Relaxed surfaces of Co5Pt4 (Cmcm)

Miller indices refer to the conventional cell with roughly a = 8.0 Å, b = 4.6 Å, c = 12.9 Å. A slab's termination, or an adsorbate's site, needn't be the most stable one. Unless it was free, the lattice is the bulk crystal's, which may come from another functional.

A (001) slab (10 Co and 8 Pt atoms, net moment 23.1 μB), relaxed in r2SCAN:
18
Lattice="4.589 0 0 2.2945 4.0189 0 0 0 24.7123" pbc="T T F"
Pt 1.501 1.334 7.121
Pt 3.795 2.685 7.121
Co 3.797 0 7.203
Co 2.33 0 9.154
Co 4.503 1.278 9.153
Co 2.208 2.741 9.153
Co 3.792 0 11.162
Pt 1.485 1.321 11.202
Pt 3.779 2.698 11.202
Pt 3.104 1.321 13.51
Pt 5.399 2.698 13.51
Co 0.797 0 13.55
Co 2.259 0 15.558
Co 4.675 1.278 15.559
Co 2.381 2.741 15.559
Co 0.792 0 17.509
Pt 3.088 1.334 17.591
Pt 5.383 2.685 17.591

A (001) slab with O added as an adsorbate (30 Co, 1 O and 24 Pt atoms, net moment 70.7 μB), relaxed in r2SCAN with the first 27 atoms held:
55
Lattice="6.8836 4.0189 0 -6.8836 4.0189 0 0 0 24.7123" pbc="T T F"
Pt 1.501 1.334 5.871
Pt -0.794 2.685 5.871
Pt 3.795 2.685 5.871
Pt -0.794 5.353 5.871
Pt 3.795 5.353 5.871
Pt 1.501 6.704 5.871
Co -3.086 4.019 5.953
Co 1.503 4.019 5.953
Co 6.092 4.019 5.953
Co -0.086 1.278 7.903
Co -2.381 2.741 7.903
Co 2.208 2.741 7.903
Co -4.553 4.019 7.904
Co 0.036 4.019 7.904
Co 4.625 4.019 7.904
Co -2.381 5.297 7.903
Co 2.208 5.297 7.903
Co -0.086 6.76 7.903
Co -3.091 4.019 9.912
Co 1.498 4.019 9.912
Co 6.087 4.019 9.912
Pt 1.485 1.321 9.952
Pt -0.81 2.698 9.952
Pt 3.779 2.698 9.952
Pt -0.81 5.34 9.952
Pt 3.779 5.34 9.952
Pt 1.485 6.717 9.952
Pt -1.487 1.324 12.26
Pt -3.786 2.697 12.257
Pt 0.806 2.699 12.27
Co -6.084 4.019 12.33
Co -1.506 4.019 12.295
Co 3.08 4.019 12.312
Pt -3.786 5.341 12.257
Pt 0.806 5.339 12.27
Pt -1.487 6.713 12.26
Co 0.081 1.256 14.311
Co -2.264 2.744 14.32
Co 2.398 2.716 14.32
Co -4.607 4.019 14.331
Co -0.054 4.019 14.294
Co 4.541 4.019 14.283
Co -2.264 5.294 14.32
Co 2.398 5.321 14.32
Co 0.081 6.782 14.311
Co -1.486 4.019 16.244
Co 3.067 4.019 16.25
Pt -1.524 1.329 16.307
Pt 0.759 2.7 16.316
Co -6.184 4.019 16.328
Pt 0.759 5.338 16.316
Pt -1.524 6.709 16.307
Pt -3.774 2.633 16.456
Pt -3.774 5.405 16.456
O -4.836 4.019 17.584

A (001) slab with O added as an adsorbate (30 Co, 1 O and 24 Pt atoms, net moment 70.5 μB), relaxed in r2SCAN with the first 27 atoms held:
55
Lattice="6.8836 4.0189 0 -6.8836 4.0189 0 0 0 24.7123" pbc="T T F"
Pt 1.501 1.334 5.871
Pt -0.794 2.685 5.871
Pt 3.795 2.685 5.871
Pt -0.794 5.353 5.871
Pt 3.795 5.353 5.871
Pt 1.501 6.704 5.871
Co -3.086 4.019 5.953
Co 1.503 4.019 5.953
Co 6.092 4.019 5.953
Co -0.086 1.278 7.903
Co -2.381 2.741 7.903
Co 2.208 2.741 7.903
Co -4.553 4.019 7.904
Co 0.036 4.019 7.904
Co 4.625 4.019 7.904
Co -2.381 5.297 7.903
Co 2.208 5.297 7.903
Co -0.086 6.76 7.903
Co -3.091 4.019 9.912
Co 1.498 4.019 9.912
Co 6.087 4.019 9.912
Pt 1.485 1.321 9.952
Pt -0.81 2.698 9.952
Pt 3.779 2.698 9.952
Pt -0.81 5.34 9.952
Pt 3.779 5.34 9.952
Pt 1.485 6.717 9.952
Pt -1.489 1.319 12.268
Pt -3.784 2.707 12.255
Pt 0.808 2.7 12.269
Co -6.086 4.015 12.301
Co -1.502 4.026 12.299
Co 3.091 4.018 12.316
Pt -3.782 5.347 12.269
Pt 0.808 5.346 12.254
Pt -1.488 6.715 12.264
Co 0.094 1.26 14.301
Co -2.214 2.746 14.291
Co 2.405 2.732 14.331
Co -0.04 4.032 14.292
Co 4.549 3.984 14.329
Co -4.609 4.053 14.315
Co -2.223 5.315 14.342
Co 2.383 5.289 14.284
Co 0.042 6.76 14.315
Co -6.087 4.007 16.235
Pt -1.492 1.347 16.319
Pt -3.797 2.671 16.302
Pt 0.78 2.685 16.318
Co -1.481 3.974 16.252
Co 3.063 4.069 16.333
Pt 0.803 5.349 16.303
Pt -3.811 5.277 16.473
Pt -1.434 6.678 16.467
O 3.714 2.9 17.589
